Relaxed crystal structures

MgPdTe (F-43m), relaxed in r2SCAN:
{"group": "F-43m", "cell": {"a": 6.361}, "sites": [["Mg", "4a", 0, 0, 0], ["Pd", "4c", 0.25, 0.25, 0.25], ["Te", "4b", 0.5, 0.5, 0.5]]}

MgZnSn (F-43m), relaxed in PBE:
{"group": "F-43m", "cell": {"a": 6.464}, "sites": [["Mg", "4a", 0, 0, 0], ["Zn", "4c", 0.25, 0.25, 0.25], ["Sn", "4b", 0.5, 0.5, 0.5]]}

MgZnSn (F-43m), relaxed in PBE:
{"group": "F-43m", "cell": {"a": 6.618}, "sites": [["Mg", "4a", 0, 0, 0], ["Sn", "4c", 0.25, 0.25, 0.25], ["Zn", "4b", 0.5, 0.5, 0.5]]}

MgAuBi (F-43m), relaxed in r2SCAN:
{"group": "F-43m", "cell": {"a": 6.645}, "sites": [["Mg", "4a", 0, 0, 0], ["Au", "4c", 0.25, 0.25, 0.25], ["Bi", "4b", 0.5, 0.5, 0.5]]}

MgZnGe (F-43m), relaxed in r2SCAN:
{"group": "F-43m", "cell": {"a": 6.056}, "sites": [["Mg", "4a", 0, 0, 0], ["Zn", "4c", 0.25, 0.25, 0.25], ["Ge", "4b", 0.5, 0.5, 0.5]]}
